Relaxed structures: Sc3RuCoGa4

One point defect at a time was put into Sc3RuCoGa4: Sc vacancy; Co interstitial. The perfect cell has 27 atoms. Its lattice was held, and the atoms relaxed.

Sc3RuCoGa4 (P3), relaxed in r2SCAN:
{"group": "P3", "cell": {"a": 7.227, "c": 3.243}, "sites": [["Co", "1a", 0, 0, 0.5003], ["Ga", "1b", "1/3", "2/3", 0.4999], ["Ga", "3d", 0.3872, 0.3324, 0.4999], ["Ru", "1c", "2/3", "1/3", 0.9989], ["Sc", "3d", 0.0415, 0.3042, 0.0004]]}

Sc3RuCoGa4 (P3), relaxed in PBEsol:
{"group": "P3", "cell": {"a": 7.187, "c": 3.211}, "sites": [["Co", "1a", 0, 0, 0.5002], ["Ga", "1b", "1/3", "2/3", 0.5], ["Ga", "3d", 0.3865, 0.3327, 0.4999], ["Ru", "1c", "2/3", "1/3", 0.9993], ["Sc", "3d", 0.0411, 0.3039, 0.0003]]}

Sc3RuCoGa4 (P3), relaxed in r2SCAN+rVV10:
{"group": "P3", "cell": {"a": 7.209, "c": 3.226}, "sites": [["Co", "1a", 0, 0, 0.5003], ["Ga", "1b", "1/3", "2/3", 0.4999], ["Ga", "3d", 0.3868, 0.3326, 0.4999], ["Ru", "1c", "2/3", "1/3", 0.9991], ["Sc", "3d", 0.0413, 0.3047, 0.0004]]}

A neutral Sc vacancy in Sc3RuCoGa4 (P3), 27-atom cell, relaxed in r2SCAN:
26
Lattice="7.2268 0 -3.2428 3.6134 6.2586 3.2428 3.6134 -6.2586 3.2428" pbc="T T T"
Co 7.228 -0.052 -1.64
Ru 10.823 -2.086 0.027
Sc 5.215 0.204 0.01
Sc 8.498 1.638 -0.018
Sc 7.987 -1.935 0.059
Ga 3.638 2.146 1.45
Ga 9.849 -3.863 1.607
Ga 2.585 -0.378 1.632
Ga 10.832 2.098 1.605
Ga 6.258 2.402 1.61
Ga 9.229 4.169 1.577
Ga 9.764 -0.358 1.673
Co 7.232 0.031 1.652
Ga 7.272 -4.117 1.813
Ga 5.701 -2.049 1.782
Sc 4.838 -4.671 3.23
Ru 10.798 -2.102 3.236
Sc 12.386 0.25 3.235
Sc 5.141 0.335 3.231
Ru 7.237 4.17 3.239
Sc 4.442 4.326 3.169
Sc 8.508 1.708 3.271
Ga 5.665 -2.046 4.77
Ga 9.769 -0.378 4.789
Co 7.207 0.027 4.852
Ga 6.217 2.443 4.888

A neutral Sc vacancy in Sc3RuCoGa4 (P3), 27-atom cell, relaxed in PBEsol:
26
Lattice="7.1867 0 -3.2106 3.5934 6.2239 3.2106 3.5934 -6.2239 3.2106" pbc="T T T"
Co 7.192 -0.051 -1.62
Ru 3.605 -2.069 -0.003
Ru 10.758 -2.068 0.028
Sc 5.193 0.205 0.011
Sc 8.452 1.62 -0.01
Ru 7.18 4.121 -0.014
Sc 7.951 -1.907 0.064
Ga 3.616 2.132 1.435
Ga 9.789 -3.844 1.596
Ga 2.572 -0.363 1.613
Ga 10.774 2.083 1.607
Ga 6.212 2.396 1.59
Ga 9.195 4.144 1.571
Ga 9.702 -0.361 1.683
Co 7.186 0.034 1.653
Ga 7.222 -4.111 1.77
Ga 5.671 -2.041 1.761
Sc 4.411 4.309 3.14
Sc 4.805 -4.65 3.194
Sc 12.332 0.243 3.202
Sc 5.104 0.331 3.2
Sc 8.448 1.708 3.238
Ga 5.647 -2.039 4.717
Ga 9.704 -0.387 4.718
Co 7.163 0.03 4.784
Ga 6.174 2.432 4.838

A neutral Sc vacancy in Sc3RuCoGa4 (P3), 27-atom cell, relaxed in r2SCAN+rVV10:
26
Lattice="7.2089 0 -3.2258 3.6044 6.2431 3.2258 3.6044 -6.2431 3.2258" pbc="T T T"
Co 7.211 -0.051 -1.632
Ru 3.618 -2.081 -0.003
Ru 10.795 -2.081 0.026
Sc 5.2 0.201 0.011
Sc 8.478 1.638 -0.018
Sc 7.972 -1.931 0.061
Ga 3.629 2.141 1.441
Ga 9.82 -3.857 1.6
Ga 2.577 -0.372 1.623
Co 7.216 0.028 1.649
Ga 10.806 2.094 1.596
Ga 6.239 2.394 1.603
Ga 9.211 4.158 1.567
Ga 9.74 -0.354 1.666
Ga 7.254 -4.108 1.804
Ga 5.692 -2.047 1.775
Sc 4.434 4.314 3.149
Sc 4.825 -4.655 3.213
Ru 10.77 -2.098 3.219
Sc 5.121 0.33 3.214
Sc 12.351 0.25 3.218
Sc 8.49 1.708 3.255
Ga 5.654 -2.043 4.746
Ga 9.746 -0.373 4.763
Co 7.19 0.024 4.821
Ga 6.197 2.435 4.859

A neutral Co interstitial in Sc3RuCoGa4 (P3), 27-atom cell, relaxed in r2SCAN:
28
Lattice="7.2268 0 -3.2428 3.6134 6.2586 3.2428 3.6134 -6.2586 3.2428" pbc="T T T"
Co 7.263 -0.039 -1.665
Ru 3.594 -2.041 0.002
Sc 8.028 -1.928 -0.003
Sc 5.208 0.231 -0.016
Sc 8.447 1.618 0.015
Co 4.806 2.541 -0.04
Ru 7.139 4.101 -0.001
Ga 7.147 -4.207 1.386
Ga 9.982 -3.898 1.464
Ga 5.612 -2.095 1.567
Ga 9.84 -0.376 1.596
Co 7.209 0.016 1.574
Ga 10.85 2.072 1.602
Ga 9.216 4.161 1.572
Ga 2.6 -0.376 1.692
Ga 6.308 2.389 1.743
Ga 3.551 2.069 1.839
Sc 5.026 -4.63 3.243
Ru 3.697 -2.088 3.232
Sc 12.379 0.223 3.228
Sc 8.477 1.631 3.235
Sc 7.866 -1.64 3.264
Sc 5.201 0.227 3.289
Sc 4.461 4.37 3.258
Ga 9.833 -0.368 4.827
Ga 6.259 2.418 4.902
Ga 5.588 -2.105 4.973
Co 7.216 0.05 4.973

A neutral Co interstitial in Sc3RuCoGa4 (P3), 27-atom cell, relaxed in PBEsol:
28
Lattice="7.1867 0 -3.2106 3.5934 6.2239 3.2106 3.5934 -6.2239 3.2106" pbc="T T T"
Co 7.22 -0.045 -1.649
Ru 3.576 -2.032 0.007
Sc 7.996 -1.923 -0.003
Sc 5.175 0.237 -0.018
Sc 8.387 1.613 0.011
Co 4.761 2.554 -0.042
Ru 7.089 4.072 -0.001
Ga 7.111 -4.19 1.343
Ga 9.917 -3.888 1.435
Ga 5.598 -2.086 1.547
Co 7.165 0.019 1.545
Ga 9.788 -0.367 1.575
Ga 10.788 2.058 1.586
Ga 9.169 4.134 1.56
Ga 2.587 -0.365 1.676
Ga 6.259 2.369 1.734
Ga 3.535 2.05 1.846
Sc 5.015 -4.592 3.212
Ru 3.687 -2.077 3.199
Sc 7.824 -1.6 3.233
Sc 12.303 0.209 3.196
Sc 8.422 1.621 3.203
Sc 4.444 4.34 3.225
Sc 5.176 0.216 3.258
Ga 9.78 -0.362 4.784
Ga 5.568 -2.102 4.927
Co 7.174 0.052 4.941
Ga 6.221 2.399 4.857

A neutral Co interstitial in Sc3RuCoGa4 (P3), 27-atom cell, relaxed in r2SCAN+rVV10:
28
Lattice="7.2089 0 -3.2258 3.6044 6.2431 3.2258 3.6044 -6.2431 3.2258" pbc="T T T"
Co 7.243 -0.04 -1.656
Ru 3.585 -2.035 0.003
Sc 8.015 -1.928 -0.002
Sc 5.191 0.232 -0.015
Sc 8.422 1.619 0.014
Co 4.791 2.54 -0.04
Ru 7.118 4.088 -0.002
Ga 7.13 -4.198 1.371
Ga 9.954 -3.893 1.45
Ga 5.605 -2.093 1.556
Ga 9.816 -0.371 1.587
Co 7.191 0.017 1.564
Ga 10.822 2.066 1.593
Ga 9.196 4.149 1.565
Ga 2.594 -0.37 1.685
Ga 6.287 2.381 1.739
Ga 3.543 2.063 1.837
Sc 5.02 -4.613 3.227
Ru 3.692 -2.084 3.214
Sc 7.847 -1.633 3.248
Sc 12.344 0.218 3.212
Sc 8.455 1.631 3.218
Sc 4.453 4.356 3.24
Sc 5.185 0.223 3.271
Ga 9.809 -0.364 4.802
Ga 5.579 -2.102 4.949
Co 7.198 0.051 4.949
Ga 6.24 2.409 4.876
